Relaxed structures: R-3m Sr3V2O8(0001) on P42/mnm NiF2(101)

2 cells of Sr3V2O8(0001) on 2 of NiF2(101), with [1-210] along [10-1]; the film is strained by −0.7% and −4.4% in the plane and +1.9% along its normal. The learned potential PET-MAD placed the film on the substrate, for up to three pairs of terminations. DFT then relaxed up to 6 Å on each side of the interface, with the rest of the substrate held and the rest of the film rigid, and the same atoms of each slab alone.

The interface (64 F, 32 Ni, 48 O, 18 Sr and 12 V atoms), relaxed in r2SCAN+rVV10:
174
Lattice="0 5.5389 0 -9.2369 0 0 0 0 53.76" pbc="T T F"
F -8.3 2.299 6.88
F -3.682 2.299 6.88
F -7.867 5.069 6.882
F -3.249 5.069 6.882
Ni -9.104 0.77 7.66
Ni -4.485 0.77 7.66
Ni -7.061 3.539 7.657
Ni -2.443 3.539 7.657
F -6.015 1.9 8.319
F -1.397 1.9 8.319
F -5.53 4.668 8.318
F -0.912 4.668 8.318
F -8.321 0.633 9.443
F -3.703 0.633 9.443
F -7.844 3.404 9.441
F -3.226 3.404 9.441
Ni -6.904 1.803 10.143
Ni -2.285 1.803 10.143
Ni -4.643 4.572 10.143
Ni -0.024 4.572 10.143
F -6.019 0.203 10.908
F -1.4 0.203 10.908
F -5.528 2.971 10.909
F -0.909 2.971 10.909
F -7.839 1.735 11.906
F -3.22 1.735 11.906
F -8.326 4.505 11.906
F -3.707 4.505 11.906
Ni -6.928 0.132 12.678
Ni -2.309 0.132 12.678
Ni -4.618 2.901 12.678
Ni 0 2.901 12.678
F -5.529 1.298 13.449
F -0.911 1.298 13.449
F -6.017 4.067 13.449
F -1.398 4.067 13.449
F -7.839 0.047 14.455
F -3.22 0.047 14.455
F -8.326 2.817 14.455
F -3.707 2.817 14.455
Ni -4.618 1.213 15.227
Ni 0 1.213 15.227
Ni -6.928 3.983 15.227
Ni -2.309 3.983 15.227
F -6.017 2.379 15.999
F -1.398 2.379 15.999
F -5.529 5.149 15.999
F -0.911 5.149 15.999
F -8.326 1.129 17.005
F -3.707 1.129 17.005
F -7.839 3.898 17.005
F -3.22 3.898 17.005
Ni -6.928 2.295 17.777
Ni -2.309 2.295 17.777
Ni -4.618 5.064 17.777
Ni 0 5.064 17.777
F -6.017 0.691 18.549
F -1.398 0.691 18.549
F -5.529 3.461 18.549
F -0.911 3.461 18.549
F -7.839 2.21 19.555
F -3.22 2.21 19.555
F -8.326 4.98 19.555
F -3.707 4.98 19.555
Ni -6.928 0.607 20.326
Ni -2.309 0.607 20.326
Ni -4.618 3.376 20.326
Ni 0 3.376 20.326
F -5.491 1.746 21.112
F -0.924 1.786 21.079
F -6.022 4.54 21.064
F -1.426 4.516 21.109
F -3.196 0.507 22.13
F -7.844 0.564 22.1
F -8.348 3.33 22.108
F -3.713 3.288 22.12
Ni -6.909 4.489 22.822
Ni -4.554 1.677 22.924
Ni -0.053 1.735 22.852
Ni -2.333 4.421 22.934
F -0.906 0.077 23.55
F -5.485 0.066 23.634
F -5.995 2.859 23.552
F -1.467 2.817 23.715
F -8.328 1.635 24.594
F -7.792 4.412 24.593
F -3.726 1.603 24.814
F -3.21 4.396 24.775
Ni -9.228 0.017 25.262
Ni -6.912 2.768 25.272
Ni -4.686 5.495 25.46
Ni -2.286 2.805 25.716
F -6.072 1.203 26.087
F -5.645 3.928 26.141
F -0.688 3.967 26.072
F -1.282 1.12 26.178
O -3.012 3.29 27.528
Sr -5.688 2.378 28.229
Sr -1.002 5.119 28.217
O -3.292 0.745 28.549
O -7.814 0.846 28.517
O -7.973 3.664 28.647
V -2.624 2.261 28.911
O -0.975 2.076 28.962
O -5.539 4.8 28.966
V -7.186 5.016 29.303
O -3.198 2.753 30.452
O -5.993 2.16 30.586
O -1.335 5.126 30.58
Sr -8.553 2.2 30.734
Sr -3.98 5.167 30.777
O -7.526 5.119 30.991
V -5.677 2.324 32.243
V -1.052 5.059 32.25
O -5.001 3.811 32.746
O -4.715 1.03 32.812
O -0.358 0.969 32.826
O -0.212 3.673 32.777
O -2.591 4.959 32.943
O -7.192 2.199 32.971
Sr -2.581 2.332 33.397
Sr -7.199 5.101 33.397
Sr -8.751 2.344 34.889
Sr -4.133 5.113 34.889
O -6.444 0.961 35.474
O -1.846 0.958 35.481
O -4.103 2.319 35.456
O -6.464 3.728 35.481
O -1.826 3.731 35.474
O -8.721 5.089 35.456
V -5.669 2.345 36.093
V -1.051 5.114 36.093
O -8.782 2.332 37.321
O -4.163 5.101 37.321
Sr -2.589 2.339 37.562
Sr -7.207 5.109 37.562
O -5.626 2.346 37.803
O -1.008 5.116 37.803
V -8.741 2.334 39.031
V -4.123 5.104 39.031
O -7.95 0.95 39.645
O -3.332 3.719 39.645
O -3.345 0.945 39.65
O -1.071 2.37 39.666
O -7.963 3.715 39.65
O -5.689 5.139 39.666
Sr -5.66 2.332 40.236
Sr -1.042 5.101 40.236
Sr -2.594 2.344 41.728
Sr -7.212 5.113 41.728
O -0.237 0.981 42.204
O -4.855 3.75 42.204
O -7.159 2.437 42.282
O -2.54 5.206 42.282
O -4.974 0.957 42.375
O -0.355 3.726 42.375
V -8.731 2.349 42.886
V -4.112 5.118 42.886
O -2.786 2.114 44.163
O -7.405 4.884 44.163
Sr -5.565 2.536 44.412
Sr -0.947 5.305 44.412
O -8.727 2.105 44.575
O -4.109 4.874 44.575
V -2.565 2.374 45.845
V -7.183 5.144 45.845
O -6.137 0.891 46.226
O -1.519 3.66 46.226
O -1.939 0.954 46.538
O -6.558 3.724 46.538
O -4.049 2.67 46.592
O -8.668 5.44 46.592
Sr -8.692 2.384 46.883
Sr -4.074 5.153 46.883

The strained slab of R-3m Sr3V2O8(0001) alone (48 O, 18 Sr and 12 V atoms), relaxed in r2SCAN+rVV10:
78
Lattice="0 5.5389 0 -9.2369 0 0 0 0 32" pbc="T T F"
Sr -5.737 2.373 6.692
Sr -1.101 5.143 6.69
O -3.241 0.939 7.011
O -1.131 2.657 6.957
O -7.873 3.726 7.004
O -5.746 5.423 6.961
O -8.267 0.894 7.325
O -3.664 3.645 7.321
V -2.616 2.361 7.706
V -7.233 5.137 7.709
O -5.699 2.099 8.989
O -1.076 4.875 8.989
Sr -8.848 2.532 9.158
Sr -4.225 5.293 9.156
O -2.4 2.102 9.392
O -7.021 4.863 9.393
V -5.69 2.341 10.681
V -1.071 5.115 10.681
O -0.203 0.947 11.199
O -4.819 3.711 11.197
O -7.263 2.433 11.284
O -2.644 5.204 11.282
O -4.956 0.963 11.351
O -0.336 3.737 11.351
Sr -2.591 2.333 11.836
Sr -7.209 5.103 11.836
Sr -8.761 2.345 13.328
Sr -4.143 5.114 13.328
O -6.454 0.963 13.913
O -1.856 0.959 13.92
O -4.113 2.32 13.895
O -6.474 3.729 13.92
O -1.835 3.732 13.913
O -8.731 5.09 13.895
V -5.679 2.346 14.532
V -1.061 5.115 14.532
O -8.792 2.333 15.76
O -4.173 5.102 15.76
Sr -2.598 2.34 16.001
Sr -7.217 5.11 16.001
O -5.636 2.347 16.242
O -1.018 5.117 16.242
V -8.751 2.335 17.471
V -4.133 5.105 17.471
O -3.354 0.947 18.089
O -7.96 0.951 18.084
O -1.081 2.371 18.105
O -7.973 3.716 18.089
O -3.342 3.72 18.084
O -5.699 5.141 18.105
Sr -5.67 2.333 18.675
Sr -1.051 5.103 18.675
Sr -2.603 2.345 20.167
Sr -7.222 5.114 20.167
O -0.247 0.982 20.643
O -4.865 3.752 20.643
O -7.168 2.438 20.721
O -2.55 5.207 20.721
O -4.984 0.958 20.814
O -0.365 3.727 20.814
V -8.741 2.35 21.325
V -4.122 5.12 21.325
O -2.796 2.115 22.602
O -7.414 4.885 22.602
Sr -5.575 2.537 22.851
Sr -0.956 5.306 22.851
O -8.737 2.106 23.014
O -4.119 4.875 23.014
V -2.575 2.376 24.284
V -7.193 5.145 24.284
O -6.147 0.892 24.665
O -1.528 3.661 24.665
O -1.949 0.956 24.977
O -4.059 2.671 25.031
O -6.567 3.725 24.977
O -8.677 5.441 25.031
Sr -8.702 2.385 25.323
Sr -4.083 5.154 25.323
